Relaxed point defects in Hf3AlC2 (P63/mmc)

Each is one defect in a periodic cell, named by the atoms that it adds and removes. Nearby atoms may have rearranged, and its site needn't be the most stable one. Unless it was free, the lattice is the bulk crystal's, which may come from another functional.

One Al vacancy (Al17C36Hf54), relaxed in r2SCAN:
107
Lattice="-9.8446 0 0 4.9223 -8.5257 0 0 0 19.6136" pbc="T T T"
Hf -3.28 -5.701 0.01
Hf -0.002 -5.698 0.006
Hf 3.277 -5.701 0.011
Hf -4.924 -2.856 0
Hf -1.638 -2.857 0.01
Hf 1.634 -2.857 0.01
Hf -6.566 -0.01 0.01
Hf -3.282 -0.01 0.011
Hf -0.002 -0.014 0.035
C -3.288 -7.595 1.433
C -0.002 -7.591 1.383
C 3.285 -7.595 1.433
C -4.924 -4.767 1.394
C -1.641 -4.751 1.382
C 1.638 -4.751 1.383
C -6.579 -1.9 1.394
C -3.269 -1.9 1.394
C -0.002 -1.903 1.432
Hf -4.924 -6.614 2.594
Hf -1.632 -6.639 2.577
Hf 1.629 -6.639 2.577
Hf -6.566 -3.804 2.554
Hf -3.282 -3.804 2.553
Hf -0.002 -3.815 2.576
Hf -8.178 -0.978 2.593
Hf -4.924 -0.96 2.554
Hf -1.669 -0.977 2.594
Al -0.003 -5.697 4.903
Al -3.188 -5.556 4.903
Al 3.182 -5.557 4.903
Al -1.715 -3.004 4.903
Al 1.711 -3.003 4.903
Al -4.925 -2.856 4.903
Al -6.402 -0.005 4.903
Al -3.452 0 4.903
Hf -4.924 -6.614 7.212
Hf -1.632 -6.639 7.23
Hf 1.629 -6.639 7.23
Hf -0.002 -3.815 7.231
Hf -8.178 -0.978 7.214
Hf -1.669 -0.977 7.213
Hf -6.566 -3.804 7.253
Hf -3.282 -3.804 7.254
Hf -4.924 -0.96 7.252
C -3.288 -7.595 8.374
C -0.002 -7.591 8.424
C 3.285 -7.595 8.374
C -4.924 -4.767 8.413
C -1.641 -4.751 8.425
C 1.638 -4.751 8.424
C -6.579 -1.9 8.413
C -3.269 -1.9 8.413
C -0.002 -1.903 8.375
Hf -3.28 -5.701 9.796
Hf -0.002 -5.698 9.801
Hf 3.277 -5.701 9.796
Hf -4.924 -2.856 9.807
Hf -1.638 -2.857 9.797
Hf 1.634 -2.857 9.797
Hf -6.566 -0.01 9.796
Hf -3.282 -0.01 9.796
Hf -0.002 -0.014 9.772
C -4.924 -6.648 11.174
C -1.644 -6.646 11.184
C 1.64 -6.646 11.184
C -6.565 -3.803 11.181
C -3.283 -3.803 11.181
C -0.002 -3.802 11.184
C -8.208 -0.96 11.174
C -4.924 -0.961 11.181
C -1.64 -0.96 11.174
Hf -3.285 -7.593 12.355
Hf -0.002 -7.593 12.363
Hf 3.282 -7.594 12.355
Hf -4.924 -4.753 12.358
Hf -1.643 -4.75 12.363
Hf 1.64 -4.75 12.363
Hf -6.567 -1.907 12.358
Hf -3.281 -1.907 12.358
Hf -0.002 -1.906 12.355
Al -3.288 -5.702 14.71
Al -0.002 -5.698 14.71
Al 3.284 -5.702 14.71
Al -4.924 -2.856 14.71
Al -1.641 -2.85 14.71
Al 1.638 -2.85 14.71
Al -6.571 -0.016 14.71
Al -3.277 -0.015 14.71
Al -0.002 -0.013 14.71
Hf -3.285 -7.593 17.066
Hf -0.002 -7.593 17.057
Hf 3.282 -7.594 17.066
Hf -4.924 -4.753 17.062
Hf -1.643 -4.75 17.057
Hf 1.64 -4.75 17.057
Hf -6.567 -1.907 17.062
Hf -3.281 -1.907 17.062
Hf -0.002 -1.906 17.065
C -4.924 -6.648 18.246
C -1.644 -6.646 18.236
C 1.64 -6.646 18.236
C -6.565 -3.803 18.239
C -3.283 -3.803 18.239
C -0.002 -3.802 18.236
C -8.208 -0.96 18.246
C -4.924 -0.961 18.239
C -1.64 -0.96 18.246
